Relaxed structures from a DFT study of La on Hf's site in a stack of orthorhombic Hf0.5Zr0.5O2 between TiN(111) electrodes with 5.6 more O per nm²

They can include metastable forms and reference structures, such as a clean host or a free molecule. Learned potentials proposed many of the starting structures, and made any amorphous part.

A periodic cell (Hf35LaN60O162Ti80Zr36), relaxed in r2SCAN:
374
Lattice="15.1531 0 0 0 10.5307 0 -0.4786 1.3889 25.1728" pbc="T T T"
Ti 1.698 2.475 0.029
Ti 7.679 2.506 0.006
Ti 4.651 2.552 0.005
Ti 9.158 5.064 0.024
Ti 12.272 5.221 0.016
Ti 1.671 7.752 0.039
Ti 4.636 7.826 -0.001
Ti 10.716 7.797 0.018
Ti 9.172 10.325 0.029
Ti 3.155 10.35 0.04
Ti 3.192 5.103 0.062
N 13.76 0.821 1.049
N 12.234 3.435 0.999
N 1.648 0.748 1.127
N 4.665 0.771 1.11
N 7.677 0.759 1.117
N 10.7 0.751 1.091
N 0.164 3.415 1.077
N 6.171 3.416 1.105
N 1.635 6.007 1.115
N 7.679 6.027 1.114
N 10.727 5.996 1.065
N 4.67 6.055 1.129
N 13.765 6.065 1.104
N 9.202 8.621 1.147
N 0.117 8.682 1.075
N 6.179 8.679 1.096
N 12.255 8.699 1.078
N 3.168 3.382 1.161
N 9.172 3.356 1.155
N 3.153 8.643 1.159
Ti 12.26 1.675 2.244
Ti 13.773 4.294 2.244
Ti 0.104 1.647 2.278
Ti 3.144 1.644 2.298
Ti 9.204 1.634 2.287
Ti 6.173 1.654 2.295
Ti 1.64 4.276 2.293
Ti 4.677 4.27 2.323
Ti 7.67 4.263 2.31
Ti 10.709 4.257 2.265
Ti 0.097 6.918 2.287
Ti 3.17 6.922 2.314
Ti 6.173 6.92 2.291
Ti 9.207 6.906 2.289
Ti 12.259 6.932 2.288
Ti 1.645 9.546 2.292
Ti 4.665 9.533 2.31
Ti 7.687 9.529 2.307
Ti 10.716 9.538 2.275
Ti 13.757 9.577 2.26
N 1.623 2.528 3.535
N 10.727 2.526 3.518
N 13.756 2.54 3.506
N 9.201 5.146 3.534
N 0.112 5.165 3.524
N 3.146 5.159 3.548
N 12.246 5.166 3.506
N 1.623 7.79 3.531
N 10.732 7.786 3.526
N 13.761 7.8 3.517
N 0.114 10.434 3.522
N 3.149 10.424 3.548
N 6.17 10.408 3.547
N 9.196 10.407 3.533
N 12.249 10.44 3.496
N 4.662 2.512 3.556
N 7.686 2.506 3.555
N 6.17 5.147 3.554
N 4.666 7.785 3.561
N 7.687 7.772 3.551
Ti 10.722 0.767 4.746
Ti 12.249 3.425 4.747
Ti 12.263 8.678 4.746
Ti 7.67 0.734 4.795
Ti 1.617 0.785 4.78
Ti 4.666 0.761 4.801
Ti 13.757 0.773 4.761
Ti 0.098 3.418 4.777
Ti 3.139 3.402 4.794
Ti 6.179 3.373 4.812
Ti 9.204 3.411 4.769
Ti 1.618 6.047 4.784
Ti 4.66 6.024 4.796
Ti 7.672 6.009 4.796
Ti 10.717 6.038 4.767
Ti 13.76 6.024 4.786
Ti 6.183 8.642 4.812
Ti 0.106 8.682 4.772
Ti 3.136 8.666 4.79
Ti 9.202 8.656 4.774
N 9.206 1.627 5.948
N 3.142 1.673 5.95
N 12.249 1.667 5.934
N 10.728 4.326 5.92
N 1.624 9.571 5.946
N 10.729 9.567 5.893
N 13.759 9.556 5.947
N 6.162 1.594 6.017
N 0.112 1.655 5.983
N 7.689 4.243 5.997
N 1.614 4.302 5.951
N 4.636 4.267 5.97
N 13.741 4.29 5.973
N 0.12 6.92 5.979
N 3.14 6.939 5.954
N 6.161 6.864 6.013
N 9.215 6.903 5.96
N 12.243 6.93 5.95
N 4.647 9.534 5.975
N 7.69 9.492 5.993
Ti 1.666 2.564 7.05
Ti 10.726 2.579 6.965
Ti 3.111 5.199 7.042
Ti 12.199 5.174 7.044
Ti 10.739 7.86 7.023
Ti 9.224 10.395 7.047
Ti 12.194 10.421 6.995
Ti 3.123 10.468 7.039
Ti 4.633 2.546 7.082
Ti 7.686 2.465 7.075
Ti 13.753 2.557 7.063
Ti 6.151 5.067 7.089
Ti 0.115 5.162 7.079
Ti 9.22 5.156 7.052
Ti 7.689 7.719 7.088
Ti 1.661 7.836 7.051
Ti 4.637 7.813 7.08
Ti 13.756 7.818 7.058
Ti 6.181 10.331 7.103
Ti 0.12 10.416 7.066
O 10.728 0.718 8.109
O 1.61 0.825 8.333
O 3.146 3.482 8.29
O 1.613 6.096 8.336
O 10.737 6.134 8.252
O 3.146 8.752 8.28
O 12.295 8.756 8.313
O 9.213 3.427 8.366
O 12.254 3.481 8.412
O 4.549 0.639 8.508
O 7.606 0.614 8.466
O 13.945 0.775 8.539
O 6.274 3.24 8.464
O -0.039 3.397 8.518
O 4.526 5.898 8.522
O 7.466 5.909 8.465
O 6.269 8.489 8.456
O 9.303 8.532 8.476
O -0.025 8.67 8.511
O 13.961 6.073 8.558
Hf 0.463 1.761 9.794
Hf 0.458 7.028 9.79
Hf 13.445 9.65 9.813
Hf 5.836 1.592 9.867
La 10.68 2.078 9.894
Hf 8.033 4.293 9.87
Hf 13.447 4.399 9.861
Hf 5.835 6.854 9.854
Hf 8.088 9.514 9.899
Hf 3.293 4.592 10.02
Hf 10.596 7.141 10.017
Hf 3.298 9.861 10.01
O 12.026 5.691 10.649
O 9.104 5.943 10.573
O 1.835 3.184 10.665
O 1.839 8.455 10.653
O 7.31 2.555 10.825
O 4.619 3.155 10.787
O 4.584 8.408 10.758
O 6.574 10.447 10.789
O 12.168 10.952 10.767
O 1.925 0.648 10.876
O 6.615 5.222 10.889
O 1.896 5.901 10.877
O 7.178 7.911 10.926
O 12.035 8.433 10.852
O 9.18 10.946 10.919
O 14.492 3.15 11.148
O 14.618 11.058 11.146
O 14.562 5.801 11.177
O 14.525 8.43 11.15
O 9.493 8.59 11.203
O 4.425 0.695 11.26
O 4.416 5.95 11.252
O 9.398 3.595 11.379
Zr 3.087 2.122 12.099
Zr 3.083 7.394 12.09
Zr 10.864 9.973 12.132
Zr 13.076 1.929 12.211
Zr 0.926 4.557 12.204
Zr 10.965 4.627 12.242
Zr 13.087 7.19 12.191
Zr 0.923 9.832 12.186
O 10.578 6.698 12.339
O 10.67 1.59 12.375
Zr 8.49 1.796 12.407
Zr 5.467 4.356 12.43
Zr 8.429 7.037 12.361
Zr 5.492 9.601 12.381
O 6.915 3.13 13.39
O 7.139 5.748 13.414
O 12.479 5.693 13.448
O 2.159 5.855 13.443
O 6.905 8.393 13.427
O 11.908 8.493 13.423
O 7.124 11.019 13.364
O 2.158 11.117 13.449
O 1.691 3.071 13.461
O 11.962 3.251 13.505
O 1.69 8.344 13.457
O 12.401 10.933 13.483
O 4.358 2.676 13.694
O 4.357 7.928 13.684
O 14.269 2.462 13.92
O 14.255 7.723 13.875
O -0.17 10.343 13.936
O 9.76 10.389 13.885
O -0.137 5.074 13.959
O 9.844 5.065 14.038
O 4.745 5.25 14.11
O 4.755 10.505 14.077
O 9.148 2.481 14.246
O 9.157 7.766 14.169
Hf 10.949 1.586 14.628
Hf 10.926 6.848 14.6
Hf 0.757 1.557 14.728
Hf 5.891 1.623 14.684
Hf 3.058 4.242 14.678
Hf 13.33 4.222 14.744
Hf 0.768 6.845 14.72
Hf 5.889 6.898 14.718
Hf 3.07 9.512 14.663
Hf 8.135 9.508 14.729
Hf 13.278 9.473 14.702
Hf 8.139 4.244 14.75
O 11.881 2.964 15.942
O 12.235 5.615 15.904
O 11.876 8.237 15.91
O 7.171 10.918 15.943
O 1.783 2.958 15.975
O 6.785 3.015 15.974
O 2.136 5.603 15.979
O 7.17 5.65 15.969
O 1.791 8.225 15.975
O 6.803 8.281 15.995
O 2.133 10.853 15.991
O 12.233 10.863 15.953
O 4.133 3.718 16.428
O 4.152 8.977 16.407
O -0.256 1.041 16.483
O 4.819 1.132 16.476
O 9.889 1.093 16.466
O 14.263 3.678 16.518
O -0.258 6.305 16.456
O 4.825 6.402 16.494
O 9.892 6.384 16.45
O 14.277 8.947 16.465
O 9.142 9.036 16.525
O 9.117 3.769 16.567
Zr 13.213 1.915 17.234
Zr 8.219 1.957 17.231
Zr 10.854 4.589 17.176
Zr 13.221 7.206 17.194
Zr 10.844 9.848 17.224
Zr 5.79 9.864 17.241
Zr 3.154 1.948 17.284
Zr 0.773 4.573 17.278
Zr 5.78 4.595 17.26
Zr 3.159 7.223 17.276
Zr 8.235 7.218 17.251
Zr 0.756 9.84 17.293
O 12.227 5.838 18.441
O 11.838 3.203 18.482
O 7.164 5.887 18.529
O 11.866 8.467 18.474
O 7.168 11.142 18.512
O 12.214 11.109 18.541
O 1.777 3.254 18.585
O 6.813 3.258 18.566
O 2.111 5.885 18.568
O 1.796 8.524 18.584
O 6.804 8.525 18.579
O 2.098 11.163 18.588
O 9.831 5.165 18.932
O 14.265 7.825 18.95
O 9.185 2.515 19.017
O 14.257 2.514 18.973
O 4.166 2.582 19.032
O -0.282 5.179 18.995
O 4.737 5.202 18.991
O 4.175 7.848 19.024
O 9.207 7.806 19.001
O -0.278 10.431 19.045
O 9.835 10.419 19.005
O 4.739 10.474 18.97
Hf 13.176 4.26 19.703
Hf 10.908 6.89 19.721
Hf 10.859 1.647 19.769
Hf 0.716 1.659 19.826
Hf 5.84 1.657 19.759
Hf 3.11 4.292 19.84
Hf 8.22 4.287 19.782
Hf 0.715 6.919 19.774
Hf 5.84 6.922 19.773
Hf 8.191 9.531 19.797
Hf 13.183 9.513 19.762
Hf 3.146 9.556 19.832
O 11.843 2.976 21.046
O 12.203 5.602 20.952
O 11.823 8.245 21.032
O 7.124 5.574 21.076
O 7.128 10.854 21.067
O 12.213 10.921 21.137
O 1.705 2.976 21.177
O 6.765 2.98 21.176
O 2.092 5.621 21.172
O 1.695 8.248 21.176
O 6.804 8.216 21.202
O 2.132 10.868 21.178
O 9.736 6.255 21.309
O 14.211 3.627 21.36
O -0.325 6.336 21.42
O 4.752 6.278 21.413
O 14.163 8.952 21.437
O 4.764 11.543 21.412
O 9.758 11.526 21.418
O 4.127 3.637 21.545
O 9.22 3.623 21.456
O 4.138 8.875 21.545
O 9.212 8.886 21.491
O -0.299 11.535 21.531
Zr 8.206 1.923 22.228
Zr 10.828 9.806 22.223
Zr 3.166 1.916 22.261
Zr 13.272 2.042 22.337
Zr 10.852 4.662 22.285
Zr 3.154 7.118 22.297
Zr 8.231 7.086 22.275
Zr 0.608 9.783 22.261
Zr 0.475 4.678 22.353
Zr 5.705 4.665 22.379
Zr 5.706 9.912 22.383
Zr 13.259 7.217 22.493
O 11.703 6.238 23.317
O 14.044 5.443 23.602
O 11.818 3.163 23.735
O 11.826 8.745 23.726
O -0.317 2.981 23.831
O 9.555 5.291 23.791
O 4.195 5.694 23.849
O 7.009 5.797 23.757
O -0.285 8.362 23.819
O 4.193 10.946 23.847
O 7.153 10.985 23.77
O 5.694 3.169 23.895
O 1.414 5.66 23.931
O 5.69 8.452 23.914
O 1.192 10.873 23.937
O 13.292 11.127 23.88
O 8.631 2.833 23.995
O 2.701 2.947 23.973
O 2.686 8.247 23.962
O 8.692 8.164 23.983
O 10.2 10.868 23.959
Ti 13.364 3.974 25.075
Ti -0.367 6.582 25.1
Ti 13.284 9.199 25.102
Ti 5.688 11.827 25.148
Ti 11.75 11.846 25.144
Ti -0.324 11.852 25.144
Ti 10.156 3.885 25.16
Ti 5.662 6.568 25.16
Ti 7.234 9.169 25.169
